Relaxed structures from a DFT study of CF2 adsorbed on bare NiSi(010), in the setting Pnma, whose b is the shortest axis

They can include metastable forms and reference structures, such as a clean host or a free molecule. Learned potentials proposed many of the starting structures, and made any amorphous part.

A slab (1 C, 2 F, 40 Ni and 40 Si atoms), relaxed in rev-vdW-DF2 with the first 32 atoms held:
83
Lattice="10.2708 0 0 0 11.1947 0 0 0 24.216" pbc="T T F"
Si 4.219 0.472 5.045
Si 9.354 0.472 5.045
Si 1.651 2.326 5.045
Si 6.787 2.326 5.045
Ni 5.093 3.853 5.045
Ni 10.229 3.853 5.045
Ni 2.526 4.543 5.045
Ni 7.661 4.543 5.045
Si 4.219 6.07 5.045
Si 9.354 6.07 5.045
Si 1.651 7.924 5.045
Si 6.787 7.924 5.045
Ni 5.093 9.451 5.045
Ni 10.229 9.451 5.045
Ni 2.526 10.139 5.045
Ni 7.661 10.139 5.045
Ni 2.609 1.055 6.734
Ni 7.745 1.055 6.734
Ni 0.041 1.744 6.734
Ni 5.177 1.744 6.734
Si 3.484 3.271 6.734
Si 8.62 3.271 6.734
Si 0.916 5.125 6.734
Si 6.052 5.125 6.734
Ni 2.609 6.652 6.734
Ni 7.745 6.652 6.734
Ni 0.041 7.341 6.734
Ni 5.177 7.341 6.734
Si 3.484 8.869 6.734
Si 8.62 8.869 6.734
Si 0.916 10.723 6.734
Si 6.052 10.723 6.734
Si 4.225 0.48 8.418
Si 1.609 2.324 8.4
Si 6.767 2.306 8.436
Ni 5.085 3.836 8.43
Ni 10.207 3.836 8.42
Ni 2.51 4.521 8.427
Ni 7.645 4.52 8.42
Si 4.212 6.034 8.384
Si 9.31 6.046 8.38
Si 1.629 7.966 8.368
Si 6.776 7.951 8.399
Ni 5.081 9.476 8.444
Ni 10.203 9.474 8.405
Ni 2.515 10.153 8.391
Ni 7.651 10.167 8.404
Si 9.351 0.507 8.45
Ni 2.593 1.048 10.014
Ni 2.6 6.674 9.986
Ni 0.011 7.336 9.983
Ni 5.166 7.341 10.033
Ni 7.752 1.082 10.141
Si 3.484 3.245 10.128
Si 8.673 3.267 10.139
Si 0.896 5.167 10.054
Si 6.078 5.153 10.092
Ni 7.739 6.694 10.08
Si 3.457 8.834 10.066
Si 8.6 8.873 10.078
Si 0.939 10.694 10.118
Si 6.074 10.745 10.138
Ni 0.069 1.693 10.226
Ni 5.159 1.712 10.17
Ni 5.057 3.917 11.629
Ni 2.484 4.644 11.571
Ni 7.678 4.603 11.633
Ni 10.186 9.36 11.621
Ni 4.998 9.471 11.614
Si 6.797 2.49 11.719
Ni 10.249 3.91 11.658
Si 4.244 6.061 11.714
Si 1.603 7.804 11.747
Si 6.735 7.976 11.734
Ni 2.437 9.968 11.654
Ni 7.603 10.089 11.676
Si 9.357 0.3 11.766
Si 4.051 0.426 11.783
Si 1.767 2.449 11.796
Si 9.44 6.069 11.75
C 2.915 1.427 13.088
F 2.163 0.474 13.791
F 3.503 2.214 14.042

A slab (1 C, 2 F, 40 Ni and 40 Si atoms), relaxed in vdW-DF2 with the first 32 atoms held:
83
Lattice="10.5823 0 0 0 11.5342 0 0 0 24.9504" pbc="T T F"
Si 4.347 0.486 5.198
Si 9.638 0.486 5.198
Si 1.701 2.396 5.198
Si 6.992 2.396 5.198
Ni 5.248 3.97 5.198
Ni 10.54 3.97 5.198
Ni 2.602 4.68 5.198
Ni 7.894 4.68 5.198
Si 4.347 6.254 5.198
Si 9.638 6.254 5.198
Si 1.701 8.164 5.198
Si 6.992 8.164 5.198
Ni 5.248 9.738 5.198
Ni 10.54 9.738 5.198
Ni 2.602 10.447 5.198
Ni 7.894 10.447 5.198
Ni 2.688 1.087 6.938
Ni 7.98 1.087 6.938
Ni 0.043 1.796 6.938
Ni 5.334 1.796 6.938
Si 3.59 3.37 6.938
Si 8.881 3.37 6.938
Si 0.944 5.28 6.938
Si 6.236 5.28 6.938
Ni 2.688 6.854 6.938
Ni 7.98 6.854 6.938
Ni 0.043 7.564 6.938
Ni 5.334 7.564 6.938
Si 3.59 9.138 6.938
Si 8.881 9.138 6.938
Si 0.944 11.048 6.938
Si 6.236 11.048 6.938
Si 4.343 0.465 8.649
Si 1.644 2.428 8.617
Si 4.319 6.223 8.641
Si 9.576 6.235 8.635
Si 1.661 8.202 8.627
Ni 2.608 10.423 8.637
Ni 7.905 10.438 8.643
Si 9.628 0.491 8.682
Si 6.955 2.409 8.657
Ni 5.259 3.997 8.677
Ni 10.534 3.994 8.668
Ni 2.605 4.642 8.686
Ni 7.897 4.64 8.667
Si 6.966 8.194 8.651
Ni 5.256 9.778 8.696
Ni 10.53 9.774 8.653
Ni 2.655 1.102 10.252
Ni 2.652 6.905 10.321
Ni 10.559 7.532 10.321
Ni 7.977 1.147 10.382
Si 3.607 3.281 10.402
Si 8.947 3.323 10.418
Si 6.276 5.343 10.393
Si 0.922 5.359 10.361
Ni 7.941 6.936 10.411
Ni 5.306 7.541 10.369
Si 3.586 9.072 10.357
Si 8.868 9.118 10.383
Si 0.965 11.07 10.381
Si 6.295 11.101 10.395
Ni 0.05 1.715 10.515
Ni 5.306 1.724 10.454
Ni 2.579 4.717 11.808
Ni 5.235 4.009 11.886
Ni 10.574 4.006 11.936
Ni 7.907 4.67 11.907
Ni 10.503 9.731 11.895
Ni 5.151 9.853 11.896
Ni 2.523 10.302 11.895
Si 6.989 2.541 12.048
Si 4.34 6.149 12.034
Ni 7.852 10.422 11.955
Si 9.617 0.335 12.13
Si 4.117 0.464 12.111
Si 1.811 2.532 12.103
Si 9.666 6.147 12.072
Si 1.609 8.164 12.075
Si 6.891 8.322 12.084
C 2.983 1.519 13.39
F 2.228 0.603 14.18
F 3.624 2.357 14.315

A slab (1 C, 2 F, 40 Ni and 40 Si atoms), relaxed in rev-vdW-DF2 with the first 32 atoms held:
83
Lattice="10.2708 0 0 0 11.1947 0 0 0 24.216" pbc="T T F"
Si 4.219 0.472 5.045
Si 9.354 0.472 5.045
Si 1.651 2.326 5.045
Si 6.787 2.326 5.045
Ni 5.093 3.853 5.045
Ni 10.229 3.853 5.045
Ni 2.526 4.543 5.045
Ni 7.661 4.543 5.045
Si 4.219 6.07 5.045
Si 9.354 6.07 5.045
Si 1.651 7.924 5.045
Si 6.787 7.924 5.045
Ni 5.093 9.451 5.045
Ni 10.229 9.451 5.045
Ni 2.526 10.139 5.045
Ni 7.661 10.139 5.045
Ni 2.609 1.055 6.734
Ni 7.745 1.055 6.734
Ni 0.041 1.744 6.734
Ni 5.177 1.744 6.734
Si 3.484 3.271 6.734
Si 8.62 3.271 6.734
Si 0.916 5.125 6.734
Si 6.052 5.125 6.734
Ni 2.609 6.652 6.734
Ni 7.745 6.652 6.734
Ni 0.041 7.341 6.734
Ni 5.177 7.341 6.734
Si 3.484 8.869 6.734
Si 8.62 8.869 6.734
Si 0.916 10.723 6.734
Si 6.052 10.723 6.734
Si 4.191 0.479 8.427
Si 9.319 0.456 8.376
Si 1.683 2.332 8.41
Si 6.77 2.32 8.417
Ni 5.084 3.842 8.407
Ni 10.219 3.849 8.385
Ni 2.512 4.527 8.434
Ni 7.636 4.541 8.392
Si 4.195 6.051 8.398
Si 9.33 6.051 8.39
Si 1.617 7.919 8.411
Si 6.764 7.923 8.412
Ni 10.212 9.465 8.441
Ni 2.51 10.144 8.437
Ni 7.644 10.141 8.422
Ni 5.08 9.463 8.45
Ni 0.046 1.764 9.931
Ni 7.766 1.096 10.112
Ni 5.176 1.712 10.123
Si 3.52 3.262 10.109
Si 8.626 3.292 10.074
Si 0.877 5.088 10.107
Si 6.066 5.127 10.096
Ni 2.567 6.617 10.077
Ni 7.743 6.656 10.084
Ni 0.018 7.301 10.068
Ni 5.168 7.292 10.069
Si 3.462 8.784 10.066
Si 8.612 8.839 10.092
Si 0.904 10.817 10.106
Si 6.095 10.756 10.124
Ni 2.622 1.102 10.195
Ni 5.051 9.41 11.536
Ni 5.064 3.881 11.65
Ni 2.454 4.481 11.628
Ni 10.188 9.485 11.568
Ni 2.47 10.075 11.566
Ni 7.668 10.148 11.646
Si 6.816 2.442 11.71
Ni 10.154 3.76 11.681
Ni 7.623 4.556 11.658
Si 9.398 5.944 11.734
Si 4.182 5.977 11.715
Si 1.605 7.967 11.721
Si 6.803 8.005 11.724
Si 4.208 0.334 11.777
Si 9.409 0.501 11.787
Si 1.64 2.33 11.874
C 0.021 1.913 12.727
F 4.379 0.989 13.26
F 10.021 2.156 14.056

A slab (1 C, 2 F, 40 Ni and 40 Si atoms), relaxed in vdW-DF2 with the first 32 atoms held:
83
Lattice="10.5823 0 0 0 11.5342 0 0 0 24.9504" pbc="T T F"
Si 4.347 0.486 5.198
Si 9.638 0.486 5.198
Si 1.701 2.396 5.198
Si 6.992 2.396 5.198
Ni 5.248 3.97 5.198
Ni 10.54 3.97 5.198
Ni 2.602 4.68 5.198
Ni 7.894 4.68 5.198
Si 4.347 6.254 5.198
Si 9.638 6.254 5.198
Si 1.701 8.164 5.198
Si 6.992 8.164 5.198
Ni 5.248 9.738 5.198
Ni 10.54 9.738 5.198
Ni 2.602 10.447 5.198
Ni 7.894 10.447 5.198
Ni 2.688 1.087 6.938
Ni 7.98 1.087 6.938
Ni 0.043 1.796 6.938
Ni 5.334 1.796 6.938
Si 3.59 3.37 6.938
Si 8.881 3.37 6.938
Si 0.944 5.28 6.938
Si 6.236 5.28 6.938
Ni 2.688 6.854 6.938
Ni 7.98 6.854 6.938
Ni 0.043 7.564 6.938
Ni 5.334 7.564 6.938
Si 3.59 9.138 6.938
Si 8.881 9.138 6.938
Si 0.944 11.048 6.938
Si 6.236 11.048 6.938
Si 9.586 0.435 8.586
Si 6.966 2.413 8.649
Ni 5.261 3.992 8.644
Ni 10.547 4 8.64
Ni 7.883 4.658 8.639
Si 4.309 6.23 8.645
Si 9.6 6.226 8.636
Si 4.297 0.468 8.652
Si 1.733 2.429 8.651
Ni 2.609 4.648 8.684
Si 1.652 8.161 8.664
Si 6.947 8.173 8.657
Ni 5.25 9.775 8.709
Ni 10.541 9.771 8.695
Ni 2.606 10.409 8.68
Ni 7.892 10.411 8.673
Ni 0.026 1.781 10.136
Si 8.894 3.341 10.339
Ni 7.979 1.16 10.401
Ni 5.318 1.729 10.383
Si 3.665 3.34 10.366
Si 0.911 5.27 10.421
Si 6.248 5.319 10.393
Ni 2.624 6.832 10.4
Ni 7.948 6.886 10.38
Ni 0.002 7.492 10.382
Ni 5.293 7.484 10.389
Si 3.566 9.013 10.366
Si 8.886 9.068 10.393
Si 6.299 11.116 10.413
Si 0.955 11.192 10.388
Ni 2.683 1.189 10.523
Ni 5.211 9.732 11.798
Ni 10.517 9.812 11.83
Ni 2.553 10.383 11.836
Ni 5.23 4.001 11.928
Ni 2.535 4.547 11.916
Ni 7.863 4.643 11.908
Ni 7.932 10.463 11.918
Si 6.989 2.529 12.043
Ni 10.466 3.864 11.951
Si 6.986 8.325 12.04
Si 4.308 0.318 12.081
Si 9.696 0.503 12.083
Si 4.263 6.089 12.071
Si 9.642 6.056 12.053
Si 1.627 8.275 12.061
Si 1.663 2.407 12.28
C 0.016 1.911 13.019
F 4.515 0.989 13.57
F 10.251 2.173 14.363

A slab (40 Ni and 40 Si atoms), relaxed in rev-vdW-DF2 with the first 32 atoms held:
80
Lattice="10.2708 0 0 0 11.1947 0 0 0 24.216" pbc="T T F"
Si 4.219 0.472 5.045
Si 9.354 0.472 5.045
Si 1.651 2.326 5.045
Si 6.787 2.326 5.045
Ni 5.093 3.853 5.045
Ni 10.229 3.853 5.045
Ni 2.526 4.543 5.045
Ni 7.661 4.543 5.045
Si 4.219 6.07 5.045
Si 9.354 6.07 5.045
Si 1.651 7.924 5.045
Si 6.787 7.924 5.045
Ni 5.093 9.451 5.045
Ni 10.229 9.451 5.045
Ni 2.526 10.139 5.045
Ni 7.661 10.139 5.045
Ni 2.609 1.055 6.734
Ni 7.745 1.055 6.734
Ni 0.041 1.744 6.734
Ni 5.177 1.744 6.734
Si 3.484 3.271 6.734
Si 8.62 3.271 6.734
Si 0.916 5.125 6.734
Si 6.052 5.125 6.734
Ni 2.609 6.652 6.734
Ni 7.745 6.652 6.734
Ni 0.041 7.341 6.734
Ni 5.177 7.341 6.734
Si 3.484 8.869 6.734
Si 8.62 8.869 6.734
Si 0.916 10.723 6.734
Si 6.052 10.723 6.734
Si 4.197 0.472 8.411
Si 9.334 0.471 8.412
Si 1.63 2.327 8.411
Si 6.766 2.327 8.411
Ni 5.079 3.851 8.414
Ni 10.214 3.852 8.414
Ni 2.511 4.539 8.413
Ni 7.647 4.539 8.413
Si 4.199 6.06 8.403
Si 9.335 6.06 8.404
Si 1.631 7.933 8.404
Si 6.767 7.934 8.403
Ni 5.078 9.455 8.413
Ni 10.214 9.454 8.414
Ni 2.51 10.143 8.414
Ni 7.646 10.143 8.414
Ni 2.595 1.078 10.099
Ni 7.73 1.076 10.097
Ni 0.028 1.722 10.097
Ni 5.162 1.722 10.096
Si 3.494 3.272 10.109
Si 8.631 3.27 10.109
Si 0.926 5.132 10.1
Si 6.061 5.132 10.099
Ni 2.597 6.674 10.075
Ni 7.732 6.673 10.073
Ni 0.029 7.32 10.076
Ni 5.164 7.321 10.074
Si 3.492 8.864 10.101
Si 8.628 8.862 10.101
Si 0.927 10.722 10.111
Si 6.061 10.722 10.11
Ni 7.627 4.553 11.649
Si 4.223 0.38 11.736
Si 9.357 0.379 11.735
Si 1.655 2.421 11.736
Si 6.79 2.419 11.734
Ni 5.057 3.872 11.652
Ni 10.192 3.873 11.653
Ni 2.491 4.554 11.65
Si 4.229 6.011 11.735
Si 9.363 6.011 11.736
Si 1.661 7.984 11.737
Si 6.796 7.982 11.736
Ni 5.057 9.44 11.652
Ni 10.193 9.44 11.651
Ni 2.488 10.122 11.655
Ni 7.623 10.122 11.654

A slab (40 Ni and 40 Si atoms), relaxed in vdW-DF2 with the first 32 atoms held:
80
Lattice="10.5823 0 0 0 11.5342 0 0 0 24.9504" pbc="T T F"
Si 4.347 0.486 5.198
Si 9.638 0.486 5.198
Si 1.701 2.396 5.198
Si 6.992 2.396 5.198
Ni 5.248 3.97 5.198
Ni 10.54 3.97 5.198
Ni 2.602 4.68 5.198
Ni 7.894 4.68 5.198
Si 4.347 6.254 5.198
Si 9.638 6.254 5.198
Si 1.701 8.164 5.198
Si 6.992 8.164 5.198
Ni 5.248 9.738 5.198
Ni 10.54 9.738 5.198
Ni 2.602 10.447 5.198
Ni 7.894 10.447 5.198
Ni 2.688 1.087 6.938
Ni 7.98 1.087 6.938
Ni 0.043 1.796 6.938
Ni 5.334 1.796 6.938
Si 3.59 3.37 6.938
Si 8.881 3.37 6.938
Si 0.944 5.28 6.938
Si 6.236 5.28 6.938
Ni 2.688 6.854 6.938
Ni 7.98 6.854 6.938
Ni 0.043 7.564 6.938
Ni 5.334 7.564 6.938
Si 3.59 9.138 6.938
Si 8.881 9.138 6.938
Si 0.944 11.048 6.938
Si 6.236 11.048 6.938
Si 4.309 0.466 8.646
Si 9.601 0.466 8.647
Si 1.664 2.417 8.647
Si 6.956 2.417 8.646
Si 4.31 6.232 8.645
Si 9.601 6.233 8.646
Si 1.664 8.186 8.645
Si 6.956 8.186 8.646
Ni 5.251 4 8.664
Ni 10.542 4 8.665
Ni 2.605 4.65 8.665
Ni 7.897 4.65 8.664
Ni 5.25 9.767 8.664
Ni 10.541 9.768 8.665
Ni 2.604 10.419 8.664
Ni 7.896 10.419 8.665
Ni 2.653 1.141 10.38
Ni 7.944 1.139 10.379
Ni 0.008 1.744 10.378
Ni 5.299 1.744 10.378
Si 3.612 3.328 10.397
Si 8.903 3.328 10.398
Si 0.966 5.324 10.396
Si 6.257 5.324 10.396
Ni 2.654 6.907 10.376
Ni 7.945 6.906 10.376
Ni 0.007 7.512 10.378
Ni 5.298 7.512 10.376
Si 3.611 9.096 10.397
Si 8.902 9.095 10.397
Si 0.966 11.089 10.399
Si 6.255 11.089 10.399
Ni 5.226 3.996 11.924
Ni 10.518 3.997 11.924
Ni 2.58 4.658 11.924
Ni 7.872 4.657 11.925
Ni 5.224 9.762 11.928
Ni 10.516 9.761 11.926
Ni 2.58 10.422 11.927
Ni 7.87 10.422 11.926
Si 4.33 0.368 12.067
Si 9.62 0.367 12.065
Si 1.684 2.517 12.066
Si 6.975 2.517 12.065
Si 4.33 6.136 12.064
Si 9.621 6.137 12.067
Si 1.685 8.282 12.066
Si 6.974 8.282 12.064
